Relaxed surfaces of K2TeO3 (P-3)

Miller indices refer to the conventional cell with roughly a = 6.2 Å, c = 7.0 Å. A slab's termination, or an adsorbate's site, needn't be the most stable one. Unless it was free, the lattice is the bulk crystal's, which may come from another functional.

A (11-22) slab (20 K, 30 O and 10 Te atoms), relaxed in r2SCAN+rVV10:
60
Lattice="9.3305 0 0 0 10.7987 0 0 0 29.4505" pbc="T T F"
O 4.711 9.939 8.27
Te 6.338 9.091 8.423
O 5.868 7.572 9.401
K 5.116 1.507 9.506
O 6.993 10.129 9.847
K 4.843 5.276 9.937
K 0.153 0.049 10.128
O 6.759 3.555 10.311
Te 8.585 3.608 10.649
O 2.634 0.584 10.722
K 4.172 9.215 10.828
O 3.19 3.427 10.901
K 7.381 7.364 11.614
O 8.765 2.109 11.743
O 8.659 4.954 11.945
Te 2.882 1.935 11.97
O 9.062 9.304 12.329
K 6.928 0.191 12.406
O 4.584 6.227 12.417
O 4.632 1.518 12.473
K 1.984 5.364 12.463
K 6.102 3.81 12.964
Te 1.402 8.982 13.066
O 5.412 8.842 13.234
Te 4.863 7.224 13.966
O 1.036 7.458 14.07
K 0.267 1.889 14.331
O 1.442 10.277 14.39
O 6.511 6.558 14.512
K 4.166 0 14.725
K 8.831 5.399 14.725
O 1.821 4.24 14.938
O 6.89 0.522 15.061
K 8.065 8.91 15.12
O 7.296 3.341 15.381
Te 3.469 3.575 15.485
O 2.92 1.957 16.217
Te 6.93 1.817 16.384
K 2.23 6.989 16.486
O 3.748 4.572 17.033
K 6.348 5.434 16.987
O 3.7 9.281 16.977
K 1.404 10.607 17.044
O 8.601 1.494 17.121
O 9.003 5.845 17.506
Te 5.45 8.864 17.481
O 8.897 8.689 17.707
K 0.951 3.435 17.836
O 5.142 7.371 18.549
K 4.16 1.583 18.622
O 5.698 10.215 18.728
Te 9.077 7.19 18.802
O 1.573 7.243 19.139
K 8.179 10.749 19.323
K 3.489 5.523 19.514
O 1.339 0.67 19.603
K 3.216 9.291 19.944
O 2.464 3.226 20.049
Te 1.994 1.707 21.027
O 3.621 0.86 21.18

A (01-11) slab (24 K, 36 O and 12 Te atoms), relaxed in r2SCAN+rVV10:
72
Lattice="9.3305 0 0 4.1659 11.7527 0 0 0 28.3457" pbc="T T F"
K 6.774 10.525 7.915
O 7.002 4.074 8.398
O 8.767 9.127 8.555
K 5.526 1.827 8.791
K 7.238 6.863 8.897
Te 10.58 9.332 8.928
Te 8.66 3.574 9.048
O 5.091 9.264 9.302
O 3.379 3.426 9.417
O 10.613 11.112 9.505
O 2.507 0.657 9.591
K 13.294 11.67 9.904
K 2.327 5.835 9.978
O 9.037 5.071 10.088
O 4.879 6.562 10.267
O 8.086 2.38 10.373
Te 2.729 2.196 10.628
O 10.68 8.445 10.561
Te 4.947 8.306 10.893
K 5.935 4.293 11.081
K 8.259 10.504 11.104
O 4.348 1.773 11.454
O 6.717 8.351 11.484
K 6.694 0.804 12.039
K 8.926 6.886 12.04
O 13.088 11.276 12.563
O 11.138 5.529 12.747
K 9.384 3.417 12.75
K 11.591 9.008 13.041
Te 5.481 11.345 13.27
O 7.258 5.224 13.37
Te 3.511 5.351 13.471
O 9.34 10.986 13.555
O 1.293 1.298 14.009
O 6.709 2.519 14.068
K 4.062 1.77 14.171
K 6.352 7.768 14.175
O 3.706 7.018 14.278
O 9.122 8.239 14.337
O 5.241 10.305 14.791
Te 6.904 4.187 14.874
O 3.157 4.314 14.976
Te 9.1 9.945 15.075
K 8.154 0.53 15.305
O 8.607 4.008 15.599
K 10.361 6.121 15.595
O 10.823 10.014 15.782
K 1.489 2.652 16.306
K 3.721 8.733 16.307
O 3.698 1.187 16.861
O 6.067 7.764 16.892
K 6.321 10.787 17.241
K 4.48 5.245 17.264
Te 5.468 1.232 17.452
Te 7.686 7.342 17.718
O 9.065 1.093 17.785
O 11.659 7.158 17.973
O 5.536 2.976 18.079
O 10.709 4.467 18.257
K 8.088 3.703 18.367
K 10.617 9.62 18.442
O 7.908 8.881 18.754
O 3.967 10.179 18.841
O 7.036 6.112 18.929
O 5.323 0.274 19.044
Te 11.085 5.963 19.297
Te 9.166 0.206 19.417
K 3.177 2.675 19.448
K 4.889 7.711 19.555
O 1.648 0.411 19.791
O 3.412 5.464 19.948
K 7.807 10.766 20.431

A (0001) slab (24 K, 36 O and 12 Te atoms), relaxed in r2SCAN+rVV10 with the first 30 atoms held:
72
Lattice="6.2346 0 0 0 10.7987 0 0 0 36.3853" pbc="T T F"
Te 3.117 1.8 13.774
Te 0 7.199 13.774
K 0 0 14.722
K 3.117 5.399 14.722
Te 0 3.6 15.67
Te 3.117 8.999 15.67
O 5.705 2.042 16.537
O 1.614 3.919 16.537
O 5.151 4.837 16.537
O 2.587 7.441 16.537
O 4.731 9.319 16.537
O 2.033 10.237 16.537
K 3.117 1.8 17.373
K 0 7.199 17.373
K 0 0 18.193
K 3.117 5.399 18.193
K 0 3.6 19.012
K 3.117 8.999 19.012
O 4.201 0.562 19.848
O 1.503 1.48 19.848
O 3.647 3.357 19.848
O 1.084 5.961 19.848
O 4.621 6.879 19.848
O 0.53 8.757 19.848
Te 3.117 1.8 20.715
Te 0 7.199 20.715
K 0 0 21.664
K 3.117 5.399 21.664
Te 0 3.6 22.612
Te 3.117 8.999 22.612
K 6.158 10.797 7.899
Te 3.065 8.903 8.717
Te 0.019 3.657 8.763
O 5.602 1.992 9.324
O 2.041 10.356 9.279
O 4.714 9.326 9.483
O 1.575 3.712 9.753
O 5.215 4.793 9.782
O 2.461 7.612 9.879
K 3.177 1.793 10.373
K 6.138 7.169 10.45
K 0.025 0.024 11.247
K 3.072 5.366 11.153
K 0.005 3.62 12.12
K 3.122 8.98 12.144
O 4.215 0.581 12.883
O 1.503 1.455 12.911
O 3.634 3.37 12.929
O 1.097 5.964 12.925
O 4.619 6.861 12.913
O 0.502 8.765 12.891
O 5.718 2.029 23.456
O 1.614 3.944 23.474
O 5.137 4.819 23.502
O 2.616 7.433 23.494
O 4.733 9.337 23.472
O 2.02 10.234 23.461
K 6.23 7.218 24.241
K 3.112 1.779 24.265
K 3.092 5.376 25.138
K 0.045 0.033 25.232
K 3.214 9.029 25.935
K 6.175 3.607 26.012
O 0.656 8.586 26.507
O 4.137 0.606 26.603
O 1.542 1.688 26.632
O 4.638 6.872 26.902
O 3.75 3.407 27.061
O 1.076 5.842 27.107
Te 3.098 1.743 27.623
Te 0.052 7.295 27.668
K 3.194 5.401 28.486
